Relaxed surfaces of MgAl2O4 (Fd-3m)

Miller indices refer to the conventional cell with roughly a = 8.1 Å. A slab's termination, or an adsorbate's site, needn't be the most stable one. Unless it was free, the lattice is the bulk crystal's, which may come from another functional.

A (110) slab (24 Al, 12 Mg and 48 O atoms), relaxed in r2SCAN with the first 40 atoms held:
84
Lattice="8.0846 0 0 0 11.4333 0 0 0 22.895" pbc="T T F"
O 3.932 1.429 8.618
O 4.152 4.287 8.618
O 3.932 7.146 8.618
O 4.152 10.004 8.618
Al 2.021 1.429 8.773
Al 6.063 4.287 8.773
Al 2.021 7.146 8.773
Al 6.063 10.004 8.773
O 0.11 1.429 8.929
O 7.975 4.287 8.929
O 0.11 7.146 8.929
O 7.975 10.004 8.929
Al 0 0 10.202
O 1.911 0.155 10.202
Mg 5.053 1.429 10.202
O 1.911 2.703 10.202
Al 0 2.858 10.202
O 6.173 3.014 10.202
Mg 3.032 4.287 10.202
O 6.173 5.561 10.202
Al 0 5.717 10.202
O 1.911 5.872 10.202
Mg 5.053 7.146 10.202
O 1.911 8.42 10.202
Al 0 8.575 10.202
O 6.173 8.73 10.202
Mg 3.032 10.004 10.202
O 6.173 11.278 10.202
O 0.11 1.429 11.476
O 7.975 4.287 11.476
O 0.11 7.146 11.476
O 7.975 10.004 11.476
Al 2.021 1.429 11.632
Al 6.063 4.287 11.632
Al 2.021 7.146 11.632
Al 6.063 10.004 11.632
O 3.932 1.429 11.787
O 4.152 4.287 11.787
O 3.932 7.146 11.787
O 4.152 10.004 11.787
O 7.67 3.973 5.737
O 0.462 8.011 5.926
O 4.24 4.256 6.039
O 3.835 7.261 6.034
Al 6.056 4.227 6.15
Al 2.036 7.37 6.187
Mg 0.922 4.2 7.126
Al 4.036 5.746 7.204
Mg 7.168 7.281 7.154
Mg 0.983 9.868 7.245
O 5.966 5.622 7.323
O 2.07 5.898 7.27
O 2.245 11.432 7.344
O 5.769 11.397 7.319
Mg 6.986 1.43 7.409
O 2.165 2.742 7.439
O 5.824 2.931 7.421
Al 3.903 3.015 7.43
Al 4.189 8.451 7.465
O 2.328 8.552 7.527
O 5.922 8.705 7.46
Al 4.005 11.425 7.619
Al 4.076 8.566 12.786
Al 3.896 5.592 12.94
O 5.759 5.691 12.889
O 2.164 5.848 12.948
O 2.265 0.069 12.974
Al 4.182 0.154 12.973
Mg 1.089 10.011 13.011
O 5.92 11.321 12.956
O 2.114 2.755 13.085
O 6.011 3.031 13.129
Mg 7.092 7.021 13.143
O 2.311 8.545 13.084
O 5.835 8.579 13.067
Al 4.048 2.887 13.202
Mg 0.917 4.423 13.25
Mg 7.163 1.339 13.283
Al 6.048 4.501 14.222
Al 2.032 1.356 14.253
O 3.846 1.39 14.365
O 4.248 4.393 14.371
O 7.626 5.116 14.493
O 0.42 1.065 14.658

A (110) slab with H2O added as an adsorbate (24 Al, 2 H, 12 Mg and 49 O atoms), relaxed in r2SCAN with the first 22 atoms held:
87
Lattice="8.0846 0 0 0 11.4333 0 0 0 22.895" pbc="T T F"
O 7.67 3.973 5.737
O 0.462 8.011 5.927
O 4.24 4.256 6.039
O 3.835 7.261 6.035
Al 6.056 4.227 6.15
Al 2.036 7.37 6.187
Mg 0.922 4.2 7.126
Al 4.036 5.746 7.204
Mg 7.168 7.281 7.155
Mg 0.983 9.868 7.245
O 5.966 5.622 7.323
O 2.07 5.898 7.271
O 2.245 11.432 7.344
O 5.769 11.397 7.319
Mg 6.986 1.43 7.409
O 2.165 2.742 7.44
O 5.824 2.931 7.421
Al 3.903 3.015 7.431
Al 4.189 8.451 7.465
O 2.328 8.552 7.527
O 5.922 8.705 7.46
Al 4.005 11.425 7.62
Al 1.957 1.414 8.613
O 3.916 1.489 8.571
O 4.154 4.381 8.625
O 4.178 9.966 8.627
O 3.934 7.051 8.651
Al 6.104 10.008 8.697
Al 6.06 4.338 8.79
O 0.097 1.424 8.852
O 7.966 4.297 8.88
Al 2.04 7.127 8.867
O 0.12 7.164 8.919
O 8.001 10.007 8.874
O 1.898 0.186 10.068
Mg 5.128 1.445 10.132
O 1.871 2.722 10.138
Mg 2.923 10.004 10.129
O 6.21 11.276 10.111
Al 8.08 0.002 10.172
Al 0.014 2.883 10.174
O 6.2 3.024 10.155
Mg 2.977 4.289 10.161
O 6.188 5.558 10.198
Al 0.008 5.713 10.189
O 1.876 5.866 10.227
Mg 5.107 7.139 10.184
Al 8.08 8.561 10.216
O 6.204 8.741 10.23
O 1.904 8.386 10.277
O 0.118 1.418 11.434
Al 2.029 1.458 11.445
O 7.969 4.287 11.492
O 0.074 7.15 11.535
O 8 10.005 11.512
O 3.927 1.582 11.625
Al 6.076 4.243 11.556
O 4.171 10.07 11.634
O 4.166 4.186 11.706
Al 6.104 10.012 11.664
Al 1.938 7.118 11.781
O 3.896 7.052 11.776
Al 3.995 8.609 12.642
O 2.336 0.049 12.695
Al 4.177 0.183 12.748
Al 3.929 5.51 12.903
O 5.903 11.369 12.851
O 2.049 2.678 13.049
O 6 2.926 13.02
O 5.846 5.612 12.961
O 2.172 5.776 13.029
O 5.715 8.673 13.013
Al 4.032 2.824 13.1
Mg 6.951 7.216 13.083
O 2.269 8.568 13.067
Mg 7.199 1.277 13.204
Mg 0.909 4.311 13.241
Mg 1.019 10.158 13.163
Al 2.052 1.19 14.073
O 3.838 1.305 14.225
Al 6.043 4.292 14.197
O 4.24 4.267 14.299
O 0.515 0.483 14.385
H 0.964 7.032 14.524
O 7.661 4.469 14.717
O 0.013 6.932 14.683
H 7.953 5.891 14.867

A (110) slab with H2O added as an adsorbate (24 Al, 2 H, 12 Mg and 49 O atoms), relaxed in r2SCAN with the first 22 atoms held:
87
Lattice="8.0846 0 0 0 11.4333 0 0 0 22.895" pbc="T T F"
O 7.67 3.973 5.737
O 0.462 8.011 5.927
O 4.24 4.256 6.039
O 3.835 7.261 6.035
Al 6.056 4.227 6.15
Al 2.036 7.37 6.187
Mg 0.922 4.2 7.126
Al 4.036 5.746 7.204
Mg 7.168 7.281 7.155
Mg 0.983 9.868 7.245
O 5.966 5.622 7.323
O 2.07 5.898 7.271
O 2.245 11.432 7.344
O 5.769 11.397 7.319
Mg 6.986 1.43 7.409
O 2.165 2.742 7.44
O 5.824 2.931 7.421
Al 3.903 3.015 7.431
Al 4.189 8.451 7.465
O 2.328 8.552 7.527
O 5.922 8.705 7.46
Al 4.005 11.425 7.62
Al 1.961 1.417 8.621
O 3.92 1.489 8.566
O 4.156 4.384 8.629
O 3.931 7.05 8.645
O 4.181 9.963 8.632
Al 6.104 10.011 8.694
O 0.097 1.418 8.843
Al 6.059 4.342 8.791
O 7.966 4.305 8.874
Al 2.042 7.128 8.871
O 0.124 7.165 8.931
O 7.998 9.996 8.875
O 1.894 0.183 10.073
Mg 5.138 1.44 10.123
O 1.871 2.714 10.12
O 6.201 3.029 10.137
Mg 2.929 10.012 10.146
O 6.212 11.266 10.104
Al 0.003 0.005 10.173
Al 0.02 2.873 10.163
Mg 2.981 4.278 10.173
O 6.195 5.571 10.22
Al 0.024 5.704 10.18
O 1.891 5.868 10.236
Mg 5.083 7.136 10.169
Al 0.009 8.574 10.219
O 1.918 8.383 10.282
O 6.208 8.719 10.27
O 0.105 1.424 11.415
Al 2.03 1.463 11.471
O 7.971 4.288 11.477
O 7.999 10.009 11.513
O 3.937 1.585 11.593
Al 6.084 4.22 11.553
O 0.102 7.146 11.551
O 4.176 10.071 11.642
O 4.187 4.226 11.711
Al 6.097 10.047 11.666
Al 1.958 7.129 11.814
O 3.954 7.052 11.835
O 2.346 0.104 12.732
Al 3.989 8.638 12.671
Al 4.154 0.219 12.775
O 2.073 2.705 12.942
Mg 6.815 7.218 12.859
O 5.882 11.385 12.85
O 5.969 2.899 12.952
Al 3.94 5.5 12.952
O 5.924 5.559 13.048
O 2.181 5.775 13.042
O 2.261 8.59 13.048
Al 4.025 2.816 13.053
O 5.708 8.709 13.087
Mg 7.192 1.279 13.187
Mg 0.922 4.303 13.196
Mg 1.029 10.233 13.168
Al 1.998 1.338 14.196
O 3.84 1.364 14.217
Al 6.092 4.17 14.213
O 0.483 0.454 14.315
O 4.263 4.24 14.322
O 7.729 4.063 14.72
H 0.765 3.139 15.433
O 1.624 2.595 15.619
H 2.345 3.228 15.762

A (110) slab with H2O added as an adsorbate (24 Al, 2 H, 12 Mg and 49 O atoms), relaxed in r2SCAN with the first 22 atoms held:
87
Lattice="8.0846 0 0 0 11.4333 0 0 0 22.895" pbc="T T F"
O 7.67 3.973 5.737
O 0.462 8.011 5.927
O 4.24 4.256 6.039
O 3.835 7.261 6.035
Al 6.056 4.227 6.15
Al 2.036 7.37 6.187
Mg 0.922 4.2 7.126
Al 4.036 5.746 7.204
Mg 7.168 7.281 7.155
Mg 0.983 9.868 7.245
O 5.966 5.622 7.323
O 2.07 5.898 7.271
O 2.245 11.432 7.344
O 5.769 11.397 7.319
Mg 6.986 1.43 7.409
O 2.165 2.742 7.44
O 5.824 2.931 7.421
Al 3.903 3.015 7.431
Al 4.189 8.451 7.465
O 2.328 8.552 7.527
O 5.922 8.705 7.46
Al 4.005 11.425 7.62
Al 1.974 1.418 8.624
O 3.919 1.49 8.577
O 4.143 4.377 8.623
O 4.18 9.969 8.628
Al 6.105 10.032 8.638
O 3.942 7.063 8.682
O 0.116 1.428 8.844
Al 6.047 4.337 8.787
O 7.972 10.024 8.83
O 7.964 4.289 8.884
Al 2.042 7.134 8.862
O 0.115 7.17 8.912
O 6.18 11.336 10.038
Al 0.027 0.014 10.125
O 1.927 0.168 10.071
Mg 5.058 1.476 10.197
O 1.893 2.687 10.173
Al 0.02 2.875 10.19
O 6.185 3.02 10.165
Mg 2.963 4.277 10.163
O 6.154 5.564 10.17
Al 8.068 5.715 10.171
O 1.888 5.872 10.216
Al 8.057 8.559 10.225
Mg 2.952 9.983 10.16
Mg 5.07 7.17 10.308
O 1.887 8.385 10.268
O 6.185 8.762 10.257
O 0.115 1.409 11.423
O 7.974 10.07 11.392
Al 2.044 1.387 11.493
Al 6.052 4.271 11.535
O 7.953 4.283 11.481
O 0.022 7.085 11.503
Al 6.103 10.179 11.464
O 4.149 4.168 11.716
O 4.232 9.949 11.688
O 3.93 1.472 11.761
Al 1.859 7.101 11.753
O 3.908 7.226 11.997
Al 3.549 8.773 12.829
O 5.939 11.32 12.833
O 2.256 11.375 12.779
Al 3.905 5.545 12.896
O 5.787 5.689 12.857
Al 4.16 0.01 13.007
O 2.142 5.746 12.951
O 1.869 8.495 12.993
O 2.036 2.646 13.084
O 6.025 2.974 13.085
Mg 7.174 1.305 13.174
Al 4.021 2.792 13.155
Mg 0.92 4.297 13.222
Mg 0.624 10.04 13.257
Mg 7.386 6.823 13.361
O 7.17 8.726 13.782
Al 1.992 1.143 14.098
Al 6.039 4.436 14.143
O 4.163 9.75 14.185
O 3.786 1.29 14.326
O 4.245 4.324 14.302
H 6.481 9.127 14.318
O 0.407 0.592 14.453
O 7.634 5.006 14.475
H 3.779 9.742 15.063

A (110) slab (24 Al, 12 Mg and 48 O atoms), relaxed in r2SCAN with the first 22 atoms held:
84
Lattice="8.0846 0 0 0 11.4333 0 0 0 22.895" pbc="T T F"
O 7.67 3.973 5.737
O 0.462 8.011 5.927
O 4.24 4.256 6.039
O 3.835 7.261 6.035
Al 6.056 4.227 6.15
Al 2.036 7.37 6.187
Mg 0.922 4.2 7.126
Al 4.036 5.746 7.204
Mg 7.168 7.281 7.155
Mg 0.983 9.868 7.245
O 5.966 5.622 7.323
O 2.07 5.898 7.271
O 2.245 11.432 7.344
O 5.769 11.397 7.319
Mg 6.986 1.43 7.409
O 2.165 2.742 7.44
O 5.824 2.931 7.421
Al 3.903 3.015 7.431
Al 4.189 8.451 7.465
O 2.328 8.552 7.527
O 5.922 8.705 7.46
Al 4.005 11.425 7.62
Al 1.959 1.41 8.614
O 3.916 1.489 8.571
O 4.154 4.38 8.619
O 4.179 9.969 8.639
O 3.935 7.054 8.651
Al 6.103 10.009 8.708
Al 6.063 4.333 8.773
O 0.1 1.418 8.854
O 7.971 4.286 8.87
Al 2.041 7.137 8.866
O 0.112 7.172 8.927
O 7.998 10.013 8.877
O 1.911 0.184 10.082
Mg 5.121 1.44 10.132
O 1.872 2.717 10.138
O 6.199 3.015 10.149
Mg 2.955 4.293 10.132
O 6.213 11.278 10.13
Al 8.083 0.003 10.176
Al 0.015 2.882 10.173
O 6.191 5.555 10.154
Al 0.009 5.712 10.177
O 1.868 5.875 10.208
Mg 5.122 7.142 10.183
Al 8.076 8.565 10.224
O 6.209 8.748 10.242
Mg 2.951 10.003 10.172
O 1.889 8.405 10.273
O 0.124 1.422 11.439
Al 2.038 1.468 11.451
Al 6.055 4.25 11.514
O 7.958 4.296 11.473
O 8.014 10.014 11.521
O 0.076 7.156 11.569
O 3.948 1.583 11.652
O 4.132 4.143 11.675
O 3.867 7.089 11.723
Al 6.134 9.988 11.703
O 4.212 10.056 11.691
Al 1.939 7.167 11.775
O 2.349 0.074 12.712
Al 4.044 8.581 12.678
Al 4.196 0.191 12.778
Al 3.882 5.523 12.815
O 5.726 5.641 12.775
O 5.923 11.35 12.902
O 2.161 5.813 12.975
O 5.788 8.572 13.05
O 2.032 2.722 13.075
Al 4.033 2.856 13.119
O 6.048 2.991 13.078
O 2.3 8.601 13.066
Mg 7.204 1.291 13.199
Mg 0.882 4.423 13.233
Mg 7.017 6.996 13.169
Mg 1.049 10.168 13.153
Al 2.056 1.226 14.078
Al 6.019 4.468 14.123
O 3.844 1.342 14.242
O 4.231 4.342 14.27
O 0.519 0.53 14.406
O 7.563 5.141 14.455

A (110) slab with NH3 added as an adsorbate (24 Al, 3 H, 12 Mg, 1 N and 48 O atoms), relaxed in r2SCAN with the first 22 atoms held:
88
Lattice="8.0846 0 0 0 11.4333 0 0 0 22.895" pbc="T T F"
O 7.67 3.973 5.737
O 0.462 8.011 5.927
O 4.24 4.256 6.039
O 3.835 7.261 6.035
Al 6.056 4.227 6.15
Al 2.036 7.37 6.187
Mg 0.922 4.2 7.126
Al 4.036 5.746 7.204
Mg 7.168 7.281 7.155
Mg 0.983 9.868 7.245
O 5.966 5.622 7.323
O 2.07 5.898 7.271
O 2.245 11.432 7.344
O 5.769 11.397 7.319
Mg 6.986 1.43 7.409
O 2.165 2.742 7.44
O 5.824 2.931 7.421
Al 3.903 3.015 7.431
Al 4.189 8.451 7.465
O 2.328 8.552 7.527
O 5.922 8.705 7.46
Al 4.005 11.425 7.62
Al 1.972 1.417 8.624
O 3.919 1.491 8.563
O 4.154 4.376 8.625
O 3.939 7.056 8.648
O 4.185 9.973 8.649
Al 6.109 10.031 8.654
O 0.117 1.411 8.848
Al 6.07 4.331 8.781
O 7.98 4.282 8.871
Al 2.033 7.136 8.862
O 0.096 7.175 8.929
O 7.976 10.025 8.86
O 1.932 0.165 10.096
Mg 5.085 1.499 10.134
O 6.197 11.342 10.079
Al 0.044 0.011 10.152
O 1.894 2.689 10.151
Al 0.03 2.88 10.182
O 6.215 3.018 10.151
Mg 2.962 4.289 10.16
O 6.199 5.548 10.157
Al 0.003 5.714 10.195
O 1.869 5.871 10.201
Mg 5.138 7.134 10.174
Mg 2.959 9.976 10.207
O 1.88 8.393 10.254
Al 8.069 8.549 10.256
O 6.188 8.773 10.282
O 0.119 1.406 11.437
Al 2.029 1.433 11.493
Al 6.087 4.259 11.535
O 7.984 4.277 11.475
O 7.982 10.047 11.478
Al 6.127 10.194 11.495
O 0.053 7.129 11.57
O 3.943 1.488 11.674
O 4.177 4.129 11.677
O 3.93 7.061 11.722
O 4.262 9.985 11.74
Al 1.923 7.111 11.757
Al 3.931 8.525 12.704
Al 3.948 5.513 12.837
O 5.811 5.639 12.824
O 2.283 11.418 12.819
Al 4.155 0.139 12.853
O 2.202 5.76 12.949
O 5.92 11.262 12.942
O 2.095 2.689 13.028
O 2.241 8.523 12.955
Al 4.053 2.83 13.119
O 6.037 2.952 13.056
Mg 7.189 1.291 13.233
Mg 0.932 4.352 13.245
Mg 0.903 9.95 13.264
Mg 7.226 6.946 13.461
O 5.359 8.306 13.704
Al 2.035 1.236 14.121
Al 6.058 4.411 14.139
H 5.719 9.022 14.235
O 3.846 1.316 14.262
O 4.262 4.31 14.272
O 0.45 0.829 14.544
O 7.629 4.986 14.498
N 8.052 8.557 14.511
H 0.808 8.174 14.94
H 7.507 8.87 15.311

A (110) slab with NH3 added as an adsorbate (24 Al, 3 H, 12 Mg, 1 N and 48 O atoms), relaxed in r2SCAN with the first 22 atoms held:
88
Lattice="8.0846 0 0 0 11.4333 0 0 0 22.895" pbc="T T F"
O 7.67 3.973 5.737
O 0.462 8.011 5.927
O 4.24 4.256 6.039
O 3.835 7.261 6.035
Al 6.056 4.227 6.15
Al 2.036 7.37 6.187
Mg 0.922 4.2 7.126
Al 4.036 5.746 7.204
Mg 7.168 7.281 7.155
Mg 0.983 9.868 7.245
O 5.966 5.622 7.323
O 2.07 5.898 7.271
O 2.245 11.432 7.344
O 5.769 11.397 7.319
Mg 6.986 1.43 7.409
O 2.165 2.742 7.44
O 5.824 2.931 7.421
Al 3.903 3.015 7.431
Al 4.189 8.451 7.465
O 2.328 8.552 7.527
O 5.922 8.705 7.46
Al 4.005 11.425 7.62
Al 1.964 1.413 8.632
O 3.913 1.483 8.585
O 4.151 4.382 8.614
O 3.934 7.058 8.646
O 4.182 9.968 8.633
Al 6.101 10.009 8.712
Al 6.061 4.324 8.778
O 0.104 1.395 8.856
O 7.974 4.277 8.858
Al 2.041 7.144 8.857
O 0.111 7.179 8.921
O 7.989 10.013 8.879
O 1.906 0.159 10.148
O 1.869 2.693 10.123
O 6.202 3.007 10.139
Mg 2.941 4.284 10.121
O 6.208 5.55 10.146
Al 8.074 0.006 10.178
Mg 5.101 1.444 10.172
Al 0.009 2.88 10.169
Al 0.008 5.703 10.169
O 1.867 5.876 10.182
Mg 5.141 7.125 10.159
Al 8.056 8.552 10.217
O 6.183 8.761 10.248
Mg 2.987 9.999 10.155
O 6.195 11.277 10.157
O 1.89 8.419 10.287
O 0.11 1.42 11.446
Al 2.012 1.488 11.493
Al 6.063 4.252 11.535
O 7.972 4.289 11.454
O 7.991 10.01 11.504
O 4.149 4.129 11.617
O 0.09 7.158 11.558
O 3.904 1.498 11.684
Al 1.969 7.101 11.735
O 3.896 7.063 11.674
Al 6.116 10.012 11.736
O 4.144 10.077 11.781
Al 4.097 8.517 12.666
Al 3.91 5.488 12.801
O 5.722 5.607 12.792
Al 4.148 0.198 12.899
O 2.104 2.79 12.948
O 2.185 5.771 12.919
Mg 1.226 9.934 12.876
O 2.195 0.121 12.959
O 6.015 3.001 13
O 5.826 8.564 13.032
O 5.907 11.368 12.968
Al 4.041 2.887 13.064
O 2.375 8.466 13.097
Mg 7.177 1.386 13.194
Mg 0.884 4.421 13.223
Mg 7.044 6.919 13.183
Al 1.994 1.469 14.161
O 4.202 4.338 14.234
Al 6.053 4.382 14.239
O 3.818 1.431 14.294
O 7.587 5.254 14.364
O 0.376 1.477 14.689
H 7.162 2.574 15.622
N 6.315 3.147 15.801
H 5.52 2.514 15.88
H 6.447 3.607 16.695

A (110) slab with NH3 added as an adsorbate (24 Al, 3 H, 12 Mg, 1 N and 48 O atoms), relaxed in r2SCAN with the first 22 atoms held:
88
Lattice="8.0846 0 0 0 11.4333 0 0 0 22.895" pbc="T T F"
O 7.67 3.973 5.737
O 0.462 8.011 5.927
O 4.24 4.256 6.039
O 3.835 7.261 6.035
Al 6.056 4.227 6.15
Al 2.036 7.37 6.187
Mg 0.922 4.2 7.126
Al 4.036 5.746 7.204
Mg 7.168 7.281 7.155
Mg 0.983 9.868 7.245
O 5.966 5.622 7.323
O 2.07 5.898 7.271
O 2.245 11.432 7.344
O 5.769 11.397 7.319
Mg 6.986 1.43 7.409
O 2.165 2.742 7.44
O 5.824 2.931 7.421
Al 3.903 3.015 7.431
Al 4.189 8.451 7.465
O 2.328 8.552 7.527
O 5.922 8.705 7.46
Al 4.005 11.425 7.62
Al 1.962 1.417 8.624
O 3.92 1.489 8.567
O 4.155 4.384 8.628
O 3.931 7.05 8.644
O 4.181 9.964 8.631
Al 6.105 10.012 8.692
O 0.098 1.419 8.846
Al 6.06 4.341 8.79
O 7.967 4.303 8.875
Al 2.042 7.128 8.869
O 0.122 7.165 8.929
O 7.998 9.998 8.873
O 1.895 0.184 10.078
Mg 5.136 1.441 10.126
O 1.87 2.716 10.131
O 6.202 3.026 10.138
Mg 2.928 10.011 10.142
O 6.214 11.267 10.103
Al 0.004 0.006 10.173
Al 0.019 2.876 10.169
Mg 2.978 4.28 10.17
O 6.193 5.568 10.213
Al 0.022 5.703 10.18
O 1.887 5.869 10.232
Mg 5.087 7.135 10.167
Al 0.008 8.572 10.215
O 1.915 8.384 10.279
O 6.209 8.721 10.264
O 0.109 1.423 11.423
Al 2.029 1.465 11.48
O 7.97 4.29 11.48
O 0.099 7.147 11.549
O 8.002 10.006 11.508
O 3.932 1.586 11.597
Al 6.079 4.22 11.55
O 4.179 10.07 11.638
O 4.178 4.213 11.707
Al 6.103 10.041 11.66
Al 1.956 7.128 11.807
O 3.939 7.055 11.817
O 2.352 0.098 12.735
Al 3.989 8.632 12.662
Al 4.167 0.212 12.764
O 5.897 11.38 12.84
Al 3.932 5.499 12.936
Mg 6.827 7.208 12.877
O 2.069 2.698 12.992
O 5.976 2.908 12.959
O 5.887 5.575 13.015
O 2.177 5.776 13.034
O 2.263 8.59 13.049
Al 4.032 2.813 13.066
O 5.709 8.699 13.08
Mg 7.2 1.279 13.195
Mg 0.91 4.312 13.224
Mg 1.032 10.223 13.158
Al 2.024 1.301 14.203
O 3.875 1.337 14.208
Al 6.084 4.208 14.201
O 0.49 0.429 14.332
O 4.26 4.244 14.32
O 7.704 4.18 14.72
H 0.921 3.076 15.642
N 1.771 2.5 15.796
H 2.567 3.13 15.879
H 1.654 2.018 16.681

A (110) slab with NH3 added as an adsorbate (24 Al, 3 H, 12 Mg, 1 N and 48 O atoms), relaxed in r2SCAN with the first 22 atoms held:
88
Lattice="8.0846 0 0 0 11.4333 0 0 0 22.895" pbc="T T F"
O 7.67 3.973 5.737
O 0.462 8.011 5.927
O 4.24 4.256 6.039
O 3.835 7.261 6.035
Al 6.056 4.227 6.15
Al 2.036 7.37 6.187
Mg 0.922 4.2 7.126
Al 4.036 5.746 7.204
Mg 7.168 7.281 7.155
Mg 0.983 9.868 7.245
O 5.966 5.622 7.323
O 2.07 5.898 7.271
O 2.245 11.432 7.344
O 5.769 11.397 7.319
Mg 6.986 1.43 7.409
O 2.165 2.742 7.44
O 5.824 2.931 7.421
Al 3.903 3.015 7.431
Al 4.189 8.451 7.465
O 2.328 8.552 7.527
O 5.922 8.705 7.46
Al 4.005 11.425 7.62
Al 1.957 1.414 8.612
O 3.916 1.489 8.57
O 4.154 4.381 8.625
O 4.179 9.965 8.627
O 3.933 7.051 8.652
Al 6.104 10.008 8.697
Al 6.06 4.338 8.79
O 0.096 1.424 8.851
O 7.968 4.298 8.879
Al 2.04 7.127 8.869
O 0.12 7.164 8.924
O 8 10.006 8.873
O 1.898 0.184 10.065
Mg 5.13 1.446 10.129
O 1.871 2.721 10.135
Mg 2.924 10.004 10.128
O 6.211 11.275 10.11
Al 8.08 0.003 10.169
Al 0.015 2.884 10.176
O 6.201 3.025 10.151
Mg 2.975 4.289 10.161
O 6.189 5.558 10.199
Al 0.008 5.71 10.194
O 1.876 5.867 10.229
Mg 5.106 7.136 10.185
Al 8.08 8.559 10.218
O 6.203 8.739 10.234
O 1.904 8.386 10.282
O 0.12 1.417 11.434
Al 2.031 1.459 11.442
O 7.97 4.284 11.493
O 0.077 7.148 11.546
O 8 10.004 11.507
O 3.927 1.581 11.62
Al 6.075 4.24 11.556
O 4.176 10.07 11.632
O 4.163 4.191 11.704
Al 6.106 10.014 11.663
Al 1.94 7.113 11.785
O 3.897 7.051 11.78
Al 3.999 8.61 12.639
O 2.34 0.05 12.686
Al 4.181 0.185 12.744
Al 3.929 5.506 12.909
O 5.908 11.37 12.854
O 2.051 2.673 13.045
O 5.981 2.916 12.997
O 5.851 5.607 12.966
O 2.168 5.776 13.034
O 5.714 8.674 13.023
Al 4.032 2.823 13.095
Mg 6.95 7.213 13.09
O 2.277 8.575 13.075
Mg 1.023 10.163 13.141
Mg 7.201 1.288 13.207
Mg 0.905 4.307 13.265
Al 2.052 1.186 14.067
O 3.838 1.299 14.225
Al 6.058 4.272 14.192
O 4.245 4.261 14.3
O 0.52 0.462 14.384
H 1.054 7.324 14.599
O 7.666 4.382 14.716
N 0.072 7.174 14.829
H 8.067 6.172 15.095
H 7.929 7.742 15.637

A (110) slab (24 Al, 12 Mg and 48 O atoms), relaxed in r2SCAN with the first 22 atoms held:
84
Lattice="8.0846 0 0 0 11.4333 0 0 0 22.895" pbc="T T F"
O 7.67 3.973 5.737
O 0.462 8.011 5.927
O 4.24 4.256 6.039
O 3.835 7.261 6.035
Al 6.056 4.227 6.15
Al 2.036 7.37 6.187
Mg 0.922 4.2 7.126
Al 4.036 5.746 7.204
Mg 7.168 7.281 7.155
Mg 0.983 9.868 7.245
O 5.966 5.622 7.323
O 2.07 5.898 7.271
O 2.245 11.432 7.344
O 5.769 11.397 7.319
Mg 6.986 1.43 7.409
O 2.165 2.742 7.44
O 5.824 2.931 7.421
Al 3.903 3.015 7.431
Al 4.189 8.451 7.465
O 2.328 8.552 7.527
O 5.922 8.705 7.46
Al 4.005 11.425 7.62
Al 1.958 1.413 8.613
O 3.917 1.489 8.569
O 4.155 4.382 8.625
O 3.933 7.051 8.647
O 4.18 9.966 8.634
Al 6.104 10.01 8.698
Al 6.061 4.337 8.789
O 0.098 1.42 8.851
O 7.969 4.295 8.877
Al 2.04 7.129 8.866
O 0.116 7.165 8.928
O 7.998 10.006 8.874
O 1.903 0.183 10.068
Mg 5.13 1.444 10.128
O 1.873 2.718 10.134
O 6.203 3.02 10.148
O 6.213 11.273 10.115
Al 0.001 0.005 10.17
Al 0.017 2.882 10.179
Mg 2.97 4.289 10.157
O 6.193 5.559 10.197
Al 0.015 5.701 10.186
O 1.877 5.871 10.22
Mg 5.104 7.135 10.171
Al 0.002 8.566 10.213
O 6.209 8.734 10.246
Mg 2.936 10.005 10.151
O 1.904 8.39 10.275
O 0.122 1.416 11.433
Al 2.035 1.462 11.446
O 7.969 4.288 11.49
O 8.008 10.006 11.51
O 3.934 1.577 11.623
Al 6.072 4.228 11.553
O 0.088 7.153 11.555
O 4.158 4.177 11.693
Al 6.119 10.017 11.668
O 4.198 10.059 11.654
Al 1.953 7.131 11.789
O 3.91 7.061 11.773
O 2.349 0.054 12.689
Al 4.013 8.603 12.662
Al 4.19 0.187 12.755
Al 3.91 5.498 12.893
O 5.812 5.597 12.931
O 5.918 11.365 12.865
O 2.049 2.68 13.048
O 5.985 2.922 13.01
O 2.168 5.782 13.001
Mg 6.9 7.142 12.989
Al 4.031 2.825 13.098
O 2.28 8.587 13.051
O 5.744 8.651 13.054
Mg 7.205 1.292 13.209
Mg 1.035 10.171 13.15
Mg 0.905 4.344 13.291
Al 2.056 1.195 14.07
O 3.842 1.305 14.228
Al 6.044 4.298 14.196
O 4.233 4.268 14.29
O 0.524 0.473 14.379
O 7.643 4.533 14.669
